Relaxed point defects in Sc2TiO5 (Cmc21)

Each is one defect in a periodic cell, named by the atoms that it adds and removes. Nearby atoms may have rearranged, and its site needn't be the most stable one. Unless it was free, the lattice is the bulk crystal's, which may come from another functional.

O in place of one Sc atom (O51Sc19Ti10, charge -3), loosely relaxed in r2SCAN:
80
Lattice="0 -10.1398 0 0 0 10.2431 -9.6104 -5.0699 0" pbc="T T T"
Sc -3.865 -8.749 0.003
O -1.947 -8.135 0.026
Sc -0.027 -8.77 0.131
Ti -7.78 -11.456 1.116
O -9.6 -11.853 1.199
Ti -3.876 -11.517 1.237
Ti -5.779 -6.437 1.238
O -5.74 -12.057 1.279
O -3.916 -6.971 1.327
Ti -1.883 -6.46 1.341
Ti -0.038 -1.338 1.275
O -7.696 -6.95 1.353
O -1.966 -1.907 1.354
O -7.689 -9.703 1.78
O -0.067 -9.85 1.868
O -3.899 -9.776 1.86
O -5.749 -4.7 1.854
O -1.922 -4.675 1.856
O -7.499 -11.838 3.075
O -5.782 -7.404 3.126
O -2.04 -7.22 3.083
O -0.024 -2.373 3.119
O -3.875 -2.313 3.126
Sc -7.716 -8.192 3.187
Sc -3.845 -8.163 3.183
Sc -5.834 -3.107 3.199
Sc -1.947 -3.111 3.193
O -7.864 -13.198 3.584
O -3.882 -9.613 4.639
O -1.927 -4.547 4.646
O -7.747 -9.605 4.657
O -0.176 -9.577 4.711
O -5.642 -4.548 4.652
O -5.777 -12.194 5.141
Sc -7.773 -11.618 5.113
Sc -3.866 -11.551 5.114
O -7.708 -7.077 5.063
O -3.861 -7.128 5.098
Sc -5.777 -6.479 5.115
Sc -1.894 -6.513 5.057
O -1.942 -2.036 5.076
Sc -0.027 -1.351 5.118
O -0.044 -6.97 5.513
Ti -0.059 -8.793 6.284
Ti -7.718 -8.823 6.357
Ti -3.858 -8.791 6.361
Ti -1.944 -3.752 6.373
Ti -5.785 -3.719 6.358
O -7.679 -13.412 6.517
O -5.793 -8.276 6.472
O -1.993 -8.317 6.514
O -3.85 -3.206 6.491
O -0.02 -3.247 6.481
O -7.639 -10.536 6.988
O -3.875 -10.539 6.977
O -9.604 -5.501 6.996
O -5.777 -5.473 6.979
O -2.025 -5.461 6.992
O -5.778 -12.912 8.244
O -7.699 -7.805 8.217
O -1.941 -2.753 8.221
Sc -7.741 -12.159 8.29
Sc -3.854 -12.121 8.309
O -3.865 -7.847 8.253
O -0.033 -7.831 8.343
Sc -5.78 -7.047 8.302
Sc -1.923 -7.048 8.349
Sc -0.019 -1.958 8.308
O -7.64 -10.647 9.675
O -3.829 -10.69 9.759
O -5.818 -5.619 9.759
O -2.046 -5.634 9.772
O -0.013 -0.548 9.759
O -7.701 -13.179 10.221
Sc -7.712 -8.711 10.207
O -5.785 -8.124 10.168
Sc -5.77 -3.677 10.234
Sc -1.933 -3.721 10.224
O -3.849 -3.074 10.163
O -0.025 -3.094 10.153

O in place of one Sc atom (O51Sc19Ti10, charge -5), loosely relaxed in r2SCAN:
80
Lattice="0 -10.1398 0 0 0 10.2431 -9.6104 -5.0699 0" pbc="T T T"
Sc -3.869 -8.777 0.015
O -1.94 -8.158 0.026
Sc -9.581 -13.83 0.184
Ti -5.802 -6.518 1.232
O -5.726 -12.139 1.341
O -9.597 -11.92 1.267
Ti -3.871 -11.565 1.251
O -3.96 -7.055 1.327
O -7.697 -7.027 1.307
Ti -1.766 -6.509 1.339
Ti -9.609 -6.445 1.294
O -1.964 -1.939 1.366
Ti -7.611 -11.273 1.675
O -8.467 -9.587 1.67
O -9.587 -14.964 1.9
O -3.841 -9.822 1.863
O -5.768 -4.775 1.855
O -1.926 -4.701 1.858
O -7.716 -12.626 3.071
O -6.688 -10.361 3.091
O -5.813 -7.454 3.139
O -2.067 -7.25 3.098
O -3.863 -2.382 3.139
O -0.016 -2.354 3.135
Sc -7.69 -8.484 3.18
Sc -3.868 -8.191 3.174
Sc -5.83 -3.168 3.179
Sc -1.9 -3.144 3.191
O -3.807 -9.638 4.64
O -5.782 -4.592 4.647
O -9.596 -14.658 4.676
O -1.956 -4.563 4.659
Sc -7.717 -11.472 4.837
O -8.319 -9.556 4.796
O -5.813 -12.237 5.107
Sc -3.884 -11.585 5.093
O -7.707 -7.144 5.129
O -3.864 -7.142 5.099
Sc -5.805 -6.53 5.11
Sc -1.86 -6.537 5.053
O -1.946 -2.032 5.071
Sc -0.004 -1.374 5.094
O -9.576 -12.059 5.374
Ti -9.587 -13.835 6.244
Ti -3.838 -8.805 6.348
Ti -7.802 -8.819 6.42
Ti -1.97 -3.757 6.382
Ti -5.84 -3.748 6.368
O -7.67 -13.452 6.537
O -5.79 -8.33 6.46
O -1.958 -8.304 6.474
O -3.873 -3.219 6.455
O -0.1 -3.201 6.577
O -3.887 -10.556 6.968
O -7.561 -10.528 7.01
O -5.762 -5.515 6.982
O -2.007 -5.476 6.996
O -0.057 -0.395 6.98
O -5.766 -12.942 8.227
O -7.742 -7.794 8.203
O -2.01 -2.749 8.22
Sc -3.889 -12.131 8.311
O -3.86 -7.887 8.251
O -0.02 -7.748 8.323
Sc -5.786 -7.104 8.301
Sc -0.094 -1.911 8.314
Sc -7.705 -12.121 8.407
Sc -1.908 -7.07 8.355
O -3.851 -10.72 9.769
O -5.752 -5.692 9.751
O -2.025 -5.659 9.769
O -0.097 -0.54 9.787
O -7.438 -10.767 9.932
O -0.084 -3.082 10.041
O -7.683 -13.402 10.073
Sc -7.804 -8.818 10.158
O -5.831 -8.223 10.155
Sc -5.8 -3.742 10.239
Sc -1.953 -3.75 10.24
O -3.864 -3.093 10.175

O in place of one Sc atom (O51Sc19Ti10, charge +2, atomic moments summing to 0.8 μB), loosely relaxed in r2SCAN:
80
Lattice="0 -10.1398 0 0 0 10.2431 -9.6104 -5.0699 0" pbc="T T T"
Sc -3.827 -8.753 0.014
Sc 0 -8.647 0.04
Sc -5.782 -3.684 0.013
Ti -7.742 -11.448 1.201
O 0 -6.832 1.23
Ti -9.608 -6.675 1.2
Ti -1.86 -6.381 1.202
Ti -3.863 -11.499 1.276
Ti -5.744 -6.427 1.276
O -5.798 -11.999 1.421
O -7.684 -6.947 1.365
O -3.815 -6.932 1.418
O -1.926 -1.876 1.364
O -7.722 -9.728 1.821
O -1.88 -4.657 1.819
O -3.839 -9.771 1.883
O -5.77 -4.7 1.883
O -0.011 -9.697 2.045
O -7.606 -12.311 3.055
O -5.773 -7.415 3.125
O -2.018 -7.232 3.052
O -3.84 -2.348 3.123
O -0.001 -2.336 3.096
O -9.58 -14.012 3.182
Sc -7.677 -8.206 3.2
Sc -3.908 -8.236 3.224
Sc -5.705 -3.164 3.225
Sc -1.935 -3.135 3.199
O -9.505 -14.721 4.321
O -7.737 -9.604 4.664
O -3.833 -9.612 4.672
O -5.773 -4.542 4.674
O -1.886 -4.531 4.664
O -5.787 -12.177 5.073
Sc -7.721 -11.541 5.128
Sc -3.86 -11.541 5.131
O -7.679 -7.107 5.065
O -3.826 -7.111 5.078
Sc -5.752 -6.472 5.132
Sc -1.893 -6.47 5.125
O -1.932 -2.029 5.061
Sc -0.001 -1.512 5.113
O -0.004 -7.161 5.246
Ti -7.68 -8.786 6.378
Ti -3.857 -8.79 6.395
Ti -5.758 -3.72 6.396
Ti -1.936 -3.716 6.378
O -7.673 -13.343 6.516
Ti -0.001 -8.614 6.512
O -5.778 -8.265 6.496
O -1.936 -8.279 6.513
O -3.834 -3.194 6.494
O -0.002 -3.145 6.496
O -0.002 -0.318 6.82
O -7.683 -10.511 6.991
O -3.869 -10.521 6.998
O -5.747 -5.449 6.999
O -1.93 -5.44 6.989
O -9.609 -12.877 8.247
O -5.752 -12.898 8.249
O -3.857 -7.828 8.246
Sc -7.622 -12.079 8.322
Sc -3.848 -12.08 8.33
O -7.714 -7.758 8.252
Sc -5.762 -7.012 8.33
Sc -1.987 -7.008 8.319
O -1.898 -2.688 8.252
Sc -0.001 -1.841 8.288
O -7.586 -10.644 9.731
O -2.03 -5.577 9.73
O -3.84 -10.683 9.801
O -5.769 -5.614 9.8
O -0.001 -0.493 9.929
O -7.693 -13.158 10.194
Sc -7.631 -8.726 10.204
O -5.735 -8.098 10.222
O -1.916 -8.088 10.192
Sc -1.979 -3.661 10.202
O -3.873 -3.028 10.224
O 0 -3.033 10.217

O in place of one Sc atom (O51Sc19Ti10, charge -2, atomic moments summing to 0.8 μB), loosely relaxed in r2SCAN:
80
Lattice="0 -10.1398 0 0 0 10.2431 -9.6104 -5.0699 0" pbc="T T T"
O -7.652 -13.069 0.014
Sc -7.689 -8.726 0.041
Sc -3.83 -8.72 0.029
O -1.996 -7.963 0.041
Sc -5.789 -3.646 0.026
Sc -1.901 -3.647 0.045
Ti -7.75 -11.545 1.199
Ti -1.847 -6.453 1.216
Ti -3.848 -11.484 1.264
Ti -5.743 -6.41 1.263
O -5.719 -11.999 1.387
O -7.675 -6.936 1.391
O -3.895 -6.916 1.403
Ti -9.59 -6.418 1.419
O -1.924 -1.864 1.408
O -9.606 -11.783 1.537
O -7.584 -9.736 1.853
O -3.848 -9.748 1.883
O -5.762 -4.676 1.88
O -2.027 -4.654 1.857
O -9.56 -14.946 2.017
Sc -9.606 -13.247 3.138
O -7.667 -12.484 3.126
O -9.602 -7.46 3.149
O -1.936 -7.414 3.129
Sc -7.659 -8.221 3.197
Sc -3.846 -8.162 3.21
O -5.77 -7.388 3.15
Sc -5.76 -3.093 3.205
Sc -1.94 -3.142 3.202
O -3.837 -2.316 3.152
O -7.69 -9.616 4.664
O -3.864 -9.599 4.664
O -0.019 -9.582 4.661
O -5.731 -4.529 4.659
O -1.907 -4.548 4.668
O -9.601 -12.166 5.047
O -5.752 -12.163 5.09
Sc -7.682 -11.554 5.125
Sc -3.829 -11.533 5.128
O -7.686 -7.097 5.09
O -3.842 -7.095 5.094
Sc -5.766 -6.463 5.126
Sc -1.91 -6.49 5.133
Sc -9.601 -6.446 5.116
O -1.908 -2.026 5.096
Ti -9.598 -13.833 6.395
Ti -7.655 -8.807 6.389
Ti -3.824 -8.785 6.395
Ti -5.77 -3.712 6.388
Ti -1.941 -3.743 6.395
O -7.647 -13.374 6.462
O -9.602 -8.311 6.489
O -5.756 -8.258 6.486
O -1.937 -8.31 6.475
O -3.836 -3.189 6.485
O -7.582 -10.524 6.991
O -3.838 -10.526 7
O -9.557 -5.465 6.997
O -5.754 -5.453 6.995
O -2.006 -5.462 6.998
O -9.589 -12.586 7.898
O -5.758 -12.9 8.244
O -7.669 -7.819 8.229
O -3.833 -7.829 8.244
O -1.924 -2.758 8.23
Sc -3.845 -12.108 8.338
Sc -9.602 -7.102 8.256
Sc -5.747 -7.034 8.333
Sc -7.725 -12.118 8.391
Sc -1.852 -7.059 8.401
O -0.294 -9.424 9.529
O -3.809 -10.667 9.783
O -7.786 -10.63 9.756
O -5.779 -5.595 9.78
O -1.776 -5.553 9.758
O -0.114 -0.584 9.778
O -5.762 -8.1 10.195
O -9.596 -8.041 10.177
O -3.836 -3.033 10.199

O in place of one Sc atom (O51Sc19Ti10, charge -4, atomic moments summing to 0.9 μB), relaxed in r2SCAN:
80
Lattice="0 -10.1398 0 0 0 10.2431 -9.6104 -5.0699 0" pbc="T T T"
O -7.694 -13.221 0.045
Sc -3.891 -8.787 0.017
O -1.965 -8.191 0.014
Sc -5.79 -3.703 0.031
Sc -7.721 -8.83 0.104
Sc -0.005 -8.782 0.172
Ti -3.857 -11.555 1.248
Ti -5.792 -6.481 1.241
O -5.688 -12.125 1.345
O -3.953 -7.035 1.327
O -0.054 -6.912 1.253
Ti -1.849 -6.517 1.344
Ti -0.019 -1.377 1.283
Ti -7.76 -11.406 1.431
O -7.701 -7.016 1.378
O -1.949 -1.956 1.363
O -0.032 -9.894 1.894
O -6.718 -9.752 1.872
O -3.814 -9.821 1.871
O -8.704 -9.743 1.865
O -5.764 -4.742 1.879
O -1.973 -4.718 1.862
O -7.59 -12.295 3.115
O -2.092 -7.261 3.107
Sc -7.715 -8.319 3.172
Sc -3.885 -8.198 3.189
O -5.795 -7.385 3.164
Sc -1.912 -3.161 3.199
Sc -5.8 -3.118 3.191
O -3.852 -2.373 3.161
O -0.022 -2.36 3.162
O -7.729 -9.668 4.685
O -3.881 -9.649 4.653
O -0.004 -9.594 4.704
O -5.808 -4.571 4.654
O -1.933 -4.584 4.661
O -5.781 -12.22 5.125
Sc -7.763 -11.626 5.09
Sc -3.856 -11.588 5.131
O -7.717 -7.157 5.103
O -3.88 -7.155 5.13
Sc -1.902 -6.556 5.059
Sc -5.809 -6.517 5.122
O -1.934 -2.065 5.102
Sc -0.009 -1.383 5.116
O -0.031 -7.013 5.442
Ti -0.023 -8.819 6.294
Ti -7.719 -8.855 6.411
Ti -3.855 -8.82 6.378
Ti -5.814 -3.752 6.378
Ti -1.941 -3.791 6.395
O -7.683 -13.411 6.515
O -1.977 -8.353 6.5
O -5.792 -8.32 6.494
O -3.869 -3.251 6.489
O -0.026 -3.29 6.497
O -7.648 -10.571 7.025
O -3.875 -10.575 6.992
O -5.782 -5.497 6.99
O -2.013 -5.504 7.004
O -0.023 -0.449 7.005
O -7.709 -7.86 8.226
O -3.865 -7.884 8.25
O -1.951 -2.786 8.213
O -5.791 -12.944 8.263
Sc -3.865 -12.169 8.322
O -0.02 -7.853 8.348
Sc -5.8 -7.089 8.322
Sc -0.016 -1.991 8.329
Sc -7.739 -12.15 8.402
Sc -1.916 -7.102 8.366
O -7.645 -10.726 9.812
O -3.859 -10.733 9.769
O -2.023 -5.679 9.772
O -5.833 -5.641 9.768
O 0 -0.572 9.776
O -5.802 -8.136 10.128
O -0.03 -3.102 10.111
Sc -1.921 -3.767 10.242
O -3.841 -3.116 10.161

O in place of one Ti atom (O51Sc20Ti9, charge -2), loosely relaxed in r2SCAN:
80
Lattice="0 -10.1398 0 0 0 10.2431 -9.6104 -5.0699 0" pbc="T T T"
O -7.658 -13.214 0.039
Sc -3.877 -8.737 0.008
Sc 0.001 -8.709 0.029
O -1.952 -8.144 0.039
Sc -5.734 -3.669 0.007
Ti -7.661 -11.536 1.262
Ti -3.821 -11.494 1.274
Ti -1.942 -6.466 1.263
Ti -9.608 -6.419 1.275
Ti -5.783 -6.422 1.274
O -5.736 -12.004 1.365
O 0 -6.951 1.395
O -7.71 -6.947 1.37
O -3.873 -6.933 1.365
O -1.9 -1.878 1.371
O -7.697 -9.784 1.867
O -3.872 -9.767 1.888
O -5.739 -4.696 1.888
O -1.915 -4.715 1.867
O 0.001 -9.807 1.973
O -7.654 -12.496 3.096
O -5.792 -7.389 3.094
O -1.959 -7.426 3.096
O -0.001 -2.424 3.101
O -3.822 -2.321 3.094
Sc -7.66 -8.228 3.193
Sc -3.874 -8.163 3.215
Sc -1.952 -3.159 3.193
Sc -5.74 -3.094 3.216
Sc -0.001 -8.111 3.256
O -0.002 -9.658 4.732
O -7.586 -9.614 4.673
O -3.859 -9.57 4.658
O -5.753 -4.501 4.66
O -2.025 -4.545 4.674
O -0.001 -6.89 4.846
O -5.71 -12.114 5.012
O -7.684 -7.113 5.03
O -3.902 -7.044 5.012
O -1.928 -2.045 5.03
Sc -0.001 -1.536 5.036
Sc -3.823 -11.489 5.139
Sc -5.789 -6.42 5.14
Sc -7.699 -11.575 5.169
Sc -1.914 -6.507 5.169
O -9.609 -14.432 6.194
Ti -7.664 -8.793 6.374
Ti -3.842 -8.731 6.393
Ti -5.769 -3.657 6.393
Ti -1.947 -3.724 6.373
O 0 -3.199 6.449
O -7.464 -13.169 6.519
O -5.796 -8.217 6.505
O -2.148 -8.1 6.519
O -3.814 -3.148 6.506
O -0.003 -0.516 6.843
O -7.727 -10.489 7.027
O -3.834 -10.509 7
O -5.78 -5.437 7
O -1.885 -5.42 7.027
O -5.705 -12.892 8.331
Sc -7.721 -12.149 8.315
Sc -3.823 -12.08 8.331
O -7.707 -7.813 8.259
O -3.905 -7.822 8.331
Sc -1.888 -7.08 8.315
Sc -5.786 -7.01 8.33
O -1.902 -2.744 8.259
Sc 0 -1.957 8.337
O -9.609 -12.746 8.521
O -7.62 -10.709 9.792
O -3.811 -10.676 9.795
O -9.609 -5.604 9.794
O -5.795 -5.606 9.794
O -1.984 -5.64 9.792
Sc -7.697 -8.778 10.236
O -5.803 -8.113 10.24
Sc -1.915 -3.709 10.236
O 0 -3.059 10.181
O -3.808 -3.044 10.24

O in place of one Ti atom (O51Sc20Ti9, charge -4), loosely relaxed in r2SCAN:
80
Lattice="0 -10.1398 0 0 0 10.2431 -9.6104 -5.0699 0" pbc="T T T"
Ti -3.827 -11.487 1.249
O -5.732 -11.997 1.342
Ti -7.69 -11.511 1.251
O -3.878 -6.928 1.343
O 0 -6.896 1.313
Ti -5.784 -6.416 1.251
Ti -1.916 -6.444 1.253
O -1.921 -1.857 1.344
Ti -0.002 -1.318 1.269
O -7.691 -6.923 1.351
O -0.045 -9.737 1.796
O -7.711 -9.769 1.873
O -3.885 -9.75 1.857
O -5.73 -4.677 1.857
O -1.903 -4.702 1.875
O -7.637 -12.473 3.049
O -5.806 -7.364 3.082
O -1.972 -7.417 3.052
O -3.808 -2.292 3.086
O -0.002 -2.344 3.064
Sc -9.604 -13.235 3.247
Sc -7.726 -8.157 3.216
Sc -3.881 -8.143 3.188
Sc -5.734 -3.075 3.192
Sc -1.889 -3.084 3.214
O -9.499 -14.694 4.419
O -7.567 -9.593 4.645
O -3.85 -9.563 4.629
O -5.745 -4.495 4.63
O -2.044 -4.51 4.647
O -0.005 -6.761 4.761
O -5.708 -12.103 4.989
O -7.717 -7.1 5.042
O -3.905 -7.029 4.983
O -1.888 -2.009 5.038
Sc -7.713 -11.56 5.131
Sc -3.799 -11.488 5.123
Sc -1.904 -6.479 5.129
Sc -5.814 -6.42 5.122
Sc -9.599 -6.208 5.273
Ti -7.699 -8.766 6.346
Ti -1.908 -3.688 6.349
Ti -3.825 -8.71 6.354
Ti -5.784 -3.641 6.356
O -7.494 -13.176 6.477
O -9.609 -8.329 6.485
O -5.786 -8.193 6.468
O -2.114 -8.102 6.471
O -3.819 -3.117 6.469
O -7.706 -10.494 6.979
O -3.848 -10.489 6.978
O -5.764 -5.423 6.976
O -1.908 -5.417 6.98
O -8.844 -5.584 7.118
O -0.729 -0.489 7.124
O -5.701 -12.882 8.292
Sc -7.715 -12.122 8.276
Sc -3.808 -12.083 8.303
O -7.662 -7.912 8.271
O -3.908 -7.81 8.293
Sc -9.606 -7.06 8.318
Sc -5.804 -7.013 8.302
Sc -1.893 -7.05 8.274
O -1.944 -2.831 8.269
O 0.001 -7.582 8.478
O -7.568 -10.694 9.774
O -3.808 -10.664 9.765
O -9.581 -5.639 9.782
O -5.798 -5.595 9.764
O -2.034 -5.625 9.775
O -7.666 -13.207 10.237
Sc -7.693 -8.768 10.242
Sc -3.865 -8.722 10.224
Sc -0.003 -8.737 10.177
O -5.789 -8.097 10.234
O -1.949 -8.136 10.229
Sc -5.749 -3.655 10.224
Sc -1.921 -3.699 10.241
O -0.002 -3.098 10.217
O -3.825 -3.03 10.228

O in place of one Ti atom (O51Sc20Ti9, charge -1, atomic moments summing to 0.9 μB), loosely relaxed in r2SCAN:
80
Lattice="0 -10.1398 0 0 0 10.2431 -9.6104 -5.0699 0" pbc="T T T"
O -7.662 -13.214 0.041
Sc -7.682 -8.781 0
Sc -3.869 -8.745 0.008
Sc 0.001 -8.711 0.032
O -1.947 -8.144 0.042
Sc -5.742 -3.675 0.006
Sc -1.929 -3.71 -0.001
Ti -7.644 -11.533 1.246
Ti -1.959 -6.463 1.247
Ti -3.822 -11.491 1.27
Ti -9.606 -6.416 1.288
Ti -5.782 -6.421 1.271
O -5.733 -12.007 1.363
O -7.714 -6.95 1.374
O -3.877 -6.937 1.363
O 0.001 -6.941 1.381
O -1.896 -1.881 1.374
O -7.686 -9.782 1.86
O -3.866 -9.767 1.886
O -5.746 -4.696 1.884
O -1.926 -4.712 1.859
O -9.608 -14.879 2.006
O -7.653 -12.483 3.095
O -5.783 -7.389 3.105
O -1.959 -7.414 3.095
O 0 -2.428 3.115
O -3.83 -2.322 3.105
Sc -7.648 -8.233 3.188
Sc -3.865 -8.165 3.217
Sc -0.001 -8.049 3.201
Sc -1.963 -3.163 3.188
Sc -5.748 -3.098 3.217
O -7.6 -9.6 4.681
O -3.85 -9.578 4.662
O -5.768 -4.509 4.66
O -2.006 -4.53 4.68
O -9.608 -14.693 4.794
O -0.002 -6.907 4.839
O -5.732 -12.13 5.042
O -7.683 -7.092 5.049
O -3.88 -7.056 5.039
O -1.93 -2.021 5.049
Sc -0.001 -1.599 5.019
Sc -3.842 -11.498 5.133
Sc -5.77 -6.429 5.136
Sc -7.705 -11.564 5.163
Sc -1.908 -6.495 5.165
O -9.607 -14.386 6.155
Ti -7.65 -8.799 6.387
Ti -3.821 -8.744 6.397
Ti -5.792 -3.676 6.395
Ti -1.962 -3.731 6.387
O -7.527 -13.223 6.501
O -5.793 -8.232 6.507
O -2.086 -8.151 6.501
O -3.819 -3.165 6.507
O -0.001 -3.138 6.475
O -9.608 -5.41 6.822
O -7.735 -10.499 7.027
O -3.82 -10.514 6.996
O -5.795 -5.445 6.998
O -1.879 -5.43 7.029
O -5.73 -12.895 8.302
Sc -7.731 -12.158 8.316
Sc -3.84 -12.085 8.33
O -7.706 -7.8 8.258
O -3.881 -7.826 8.306
Sc -1.878 -7.09 8.316
Sc -5.771 -7.015 8.332
O -1.904 -2.729 8.257
Sc 0 -2 8.401
O 0.001 -7.718 8.5
O -7.609 -10.709 9.782
O -3.811 -10.681 9.79
O -9.608 -5.606 9.799
O -5.798 -5.61 9.792
O -1.995 -5.638 9.782
O -5.792 -8.113 10.231
O 0.001 -3.073 10.169
O -3.819 -3.043 10.229

O in place of one Ti atom (O51Sc20Ti9, charge -3, atomic moments summing to 0.9 μB), loosely relaxed in r2SCAN:
80
Lattice="0 -10.1398 0 0 0 10.2431 -9.6104 -5.0699 0" pbc="T T T"
O -7.663 -13.204 0.002
Sc -7.675 -8.775 0.008
O -1.945 -8.133 0.002
Sc -1.933 -3.705 0.01
Ti -9.606 -6.388 1.248
O -9.609 -11.976 1.318
O -5.728 -11.998 1.348
Ti -7.68 -11.52 1.257
Ti -3.826 -11.486 1.251
O -7.701 -6.932 1.346
O -3.88 -6.928 1.348
Ti -1.921 -6.451 1.257
Ti -5.779 -6.415 1.252
O -1.907 -1.863 1.346
O -0.006 -9.753 1.799
O -7.712 -9.769 1.872
O -3.877 -9.752 1.862
O -5.736 -4.681 1.861
O -1.897 -4.7 1.873
O -7.634 -12.477 3.058
O -9.609 -7.383 3.093
O -5.804 -7.368 3.092
O -1.975 -7.41 3.058
O -3.807 -2.299 3.091
Sc -9.608 -13.209 3.237
Sc -7.707 -8.17 3.204
Sc -3.878 -8.149 3.196
Sc -5.733 -3.081 3.197
Sc -1.903 -3.098 3.204
O -9.584 -14.67 4.443
O -3.866 -9.567 4.636
O -5.735 -4.499 4.636
O -7.574 -9.582 4.65
O -2.03 -4.509 4.651
O 0 -6.754 4.75
O -5.718 -12.114 5.009
O -7.712 -7.08 5.041
O -3.89 -7.042 5.008
Sc -9.607 -6.274 5.047
O -1.896 -2.004 5.039
Sc -7.716 -11.556 5.139
Sc -3.813 -11.489 5.127
Sc -1.893 -6.484 5.137
Sc -5.796 -6.421 5.127
Ti -7.697 -8.768 6.346
Ti -1.91 -3.697 6.346
Ti -3.817 -8.72 6.363
Ti -5.788 -3.651 6.362
O -7.509 -13.194 6.484
O -9.609 -8.257 6.493
O -5.798 -8.201 6.479
O -2.095 -8.123 6.483
O -3.807 -3.128 6.48
O -7.73 -10.488 6.991
O -3.822 -10.496 6.984
O -8.931 -5.501 7.05
O -5.788 -5.428 6.984
O -1.882 -5.416 6.991
O -0.674 -0.427 7.047
O -5.712 -12.879 8.288
Sc -7.72 -12.124 8.288
Sc -3.817 -12.084 8.308
O -7.681 -7.868 8.274
O -3.894 -7.808 8.288
Sc -1.886 -7.053 8.288
Sc -5.791 -7.016 8.307
O -1.925 -2.796 8.275
Sc -9.609 -7.121 8.382
O -9.609 -12.694 8.472
O -9.606 -5.63 9.742
O -7.566 -10.695 9.78
O -3.804 -10.668 9.768
O -5.803 -5.598 9.768
O -2.035 -5.624 9.781
Sc -3.86 -8.728 10.228
Sc 0.001 -8.723 10.2
O -9.609 -8.172 10.199
O -5.782 -8.102 10.227
Sc -5.75 -3.659 10.228
O -3.827 -3.033 10.227

O in place of one Ti atom (O51Sc20Ti9, charge +1, atomic moments summing to 0.9 μB), loosely relaxed in r2SCAN:
80
Lattice="0 -10.1398 0 0 0 10.2431 -9.6104 -5.0699 0" pbc="T T T"
Sc -7.68 -8.775 0.009
Sc -3.852 -8.752 0.007
Sc -5.757 -3.685 0.007
Sc -1.931 -3.704 0.009
Ti -7.647 -11.519 1.23
Ti -1.956 -6.447 1.229
Ti -3.841 -11.493 1.263
Ti -9.605 -6.409 1.279
Ti -5.761 -6.42 1.262
O -5.741 -12.019 1.358
O -7.695 -6.947 1.373
O -3.868 -6.949 1.358
O 0 -6.935 1.362
O -1.912 -1.877 1.372
O -7.663 -9.775 1.861
O -3.849 -9.766 1.881
O -5.759 -4.695 1.883
O -1.948 -4.704 1.862
O -9.608 -14.862 1.97
O -7.644 -12.473 3.084
O -5.744 -7.374 3.139
O -1.964 -7.404 3.083
O 0 -2.402 3.109
O -3.866 -2.303 3.141
Sc -9.609 -13.121 3.158
Sc -7.635 -8.197 3.167
Sc -3.848 -8.201 3.207
Sc -5.762 -3.132 3.209
Sc -1.976 -3.127 3.167
O -3.981 -9.602 4.676
O -7.635 -9.539 4.67
O -5.631 -4.536 4.678
O -1.969 -4.467 4.671
O -9.594 -14.678 4.775
O -9.608 -11.966 4.809
Sc 0 -1.592 4.993
O -5.789 -12.17 5.136
Sc -7.74 -11.484 5.062
Sc -3.855 -11.529 5.119
O -7.675 -7.053 5.064
O -3.817 -7.098 5.133
Sc -5.755 -6.464 5.12
Sc -1.866 -6.414 5.062
O -1.936 -1.977 5.064
O -9.59 -14.359 6.123
O -7.497 -13.184 6.373
Ti -7.698 -8.784 6.405
Ti -3.966 -8.83 6.42
O -2.111 -8.112 6.373
Ti -5.641 -3.76 6.42
Ti -1.911 -3.713 6.406
O -5.8 -8.27 6.507
O -9.609 -8.183 6.476
O -3.807 -3.197 6.507
O -9.603 -5.355 6.812
O -7.766 -10.494 6.987
O -3.833 -10.545 7.014
O -5.777 -5.477 7.011
O -1.844 -5.421 6.987
O -5.739 -12.931 8.263
Sc -7.722 -12.123 8.304
O -3.869 -7.861 8.264
O -7.703 -7.811 8.254
Sc -1.886 -7.052 8.304
O -1.903 -2.738 8.254
O -9.608 -12.798 8.418
Sc -3.843 -12.115 8.366
Sc -9.608 -7.076 8.422
Sc -5.766 -7.047 8.366
O -7.622 -10.696 9.762
O -3.826 -10.688 9.791
O -9.607 -5.604 9.788
O -5.774 -5.62 9.789
O -1.98 -5.625 9.761
Sc -9.609 -13.777 10.239
O -7.668 -13.193 10.236
O -5.778 -8.12 10.222
O -1.939 -8.122 10.236
O 0 -3.061 10.183
O -3.833 -3.05 10.221
